Relaxed surfaces of ZrSi (Cmcm)

Miller indices refer to the conventional cell with roughly a = 3.8 Å, b = 9.9 Å, c = 3.7 Å. A slab's termination, or an adsorbate's site, needn't be the most stable one. Unless it was free, the lattice is the bulk crystal's, which may come from another functional.

A (111) slab with C added as an adsorbate (1 C, 6 Si and 6 Zr atoms), relaxed in RPBE with the first 6 atoms held:
13
Lattice="5.3528 0 0 1.3471 5.1927 0 0 0 21.0695" pbc="T T F"
Si 5.449 0.621 6.194
Zr 1.338 3.129 6.543
Si 3.969 2.447 6.895
Zr 2.677 0.011 7.019
Si 5.385 3.413 8.848
Zr 5.36 0.659 9.029
Zr 2.65 2.768 9.629
Si 2.619 0.024 9.705
Si 4.308 0.79 11.605
Zr 5.096 3.414 11.594
C 3.24 2.221 11.879
Zr 1.574 0.767 12.097
Si 2.226 3.424 12.787

A (111) slab with C added as an adsorbate (1 C, 6 Si and 6 Zr atoms), relaxed in RPBE with the first 6 atoms held:
13
Lattice="5.3528 0 0 1.3471 5.1927 0 0 0 21.0695" pbc="T T F"
Si 5.449 0.621 6.194
Zr 1.338 3.129 6.543
Si 3.969 2.447 6.895
Zr 2.677 0.011 7.019
Si 5.385 3.413 8.848
Zr 5.36 0.659 9.029
Zr 2.673 2.771 9.532
Si 2.597 0.016 9.725
Si 4.011 0.964 11.472
Zr 5.255 3.422 11.661
Zr 1.372 0.223 12.169
Si 2.49 2.681 12.51
C 3.744 3.866 13.138

A (111) slab (6 Si and 6 Zr atoms), relaxed in RPBE with the first 6 atoms held:
12
Lattice="5.3528 0 0 1.3471 5.1927 0 0 0 21.0695" pbc="T T F"
Si 5.449 0.621 6.194
Zr 1.338 3.129 6.543
Si 3.969 2.447 6.895
Zr 2.677 0.011 7.019
Si 5.385 3.413 8.848
Zr 5.36 0.659 9.029
Zr 2.653 2.778 9.544
Si 2.627 0.027 9.722
Zr 5.332 3.422 11.551
Si 4.043 0.986 11.674
Zr 1.327 0.302 12.032
Si 2.557 2.809 12.381

A (101) slab with C added as an adsorbate (1 C, 12 Si and 12 Zr atoms), relaxed in RPBE with the first 12 atoms held:
25
Lattice="5.3646 0 0 0 10.0093 0 0 0 21.7057" pbc="T T F"
Si 0.648 0.819 6.202
Si 3.33 4.186 6.202
Zr 3.388 1.482 6.406
Zr 0.706 3.523 6.406
Si 4.723 5.841 7.343
Si 2.041 9.173 7.343
Zr 2.042 6.394 7.614
Zr 4.725 8.62 7.614
Si 3.318 0.761 8.967
Zr 0.656 1.471 8.985
Zr 3.338 3.534 8.985
Si 0.635 4.243 8.967
Si 2.094 5.783 10.259
Zr 4.762 6.452 10.253
Si 4.698 9.228 10.253
Zr 2.015 8.563 10.359
Zr 3.135 1.292 11.642
Zr 0.697 3.671 11.555
Si 0.398 1.056 11.762
Si 3.394 4.076 11.827
C 1.573 9.851 12.388
Zr 2.083 6.22 12.9
Zr 5.18 8.501 12.876
Si 4.797 5.736 13.033
Si 2.546 8.768 13.46

A (101) slab with C added as an adsorbate (1 C, 12 Si and 12 Zr atoms), relaxed in RPBE with the first 12 atoms held:
25
Lattice="5.3646 0 0 0 10.0093 0 0 0 21.7057" pbc="T T F"
Si 0.648 0.819 6.202
Si 3.33 4.186 6.202
Zr 3.388 1.482 6.406
Zr 0.706 3.523 6.406
Si 4.723 5.841 7.343
Si 2.041 9.173 7.343
Zr 2.042 6.394 7.614
Zr 4.725 8.62 7.614
Si 3.318 0.761 8.967
Zr 0.656 1.471 8.985
Zr 3.338 3.534 8.985
Si 0.635 4.243 8.967
Zr 4.706 6.463 10.212
Zr 2.033 8.549 10.221
Si 2.027 5.778 10.268
Si 4.72 9.23 10.272
Zr 3.289 1.392 11.587
Zr 0.587 3.591 11.574
Si 0.587 0.857 11.793
Si 3.263 4.134 11.824
Zr 1.909 6.484 12.93
Zr 4.749 8.509 12.949
Si 4.644 5.727 12.961
Si 2.089 9.395 13.007
C 1.201 8.156 14.035
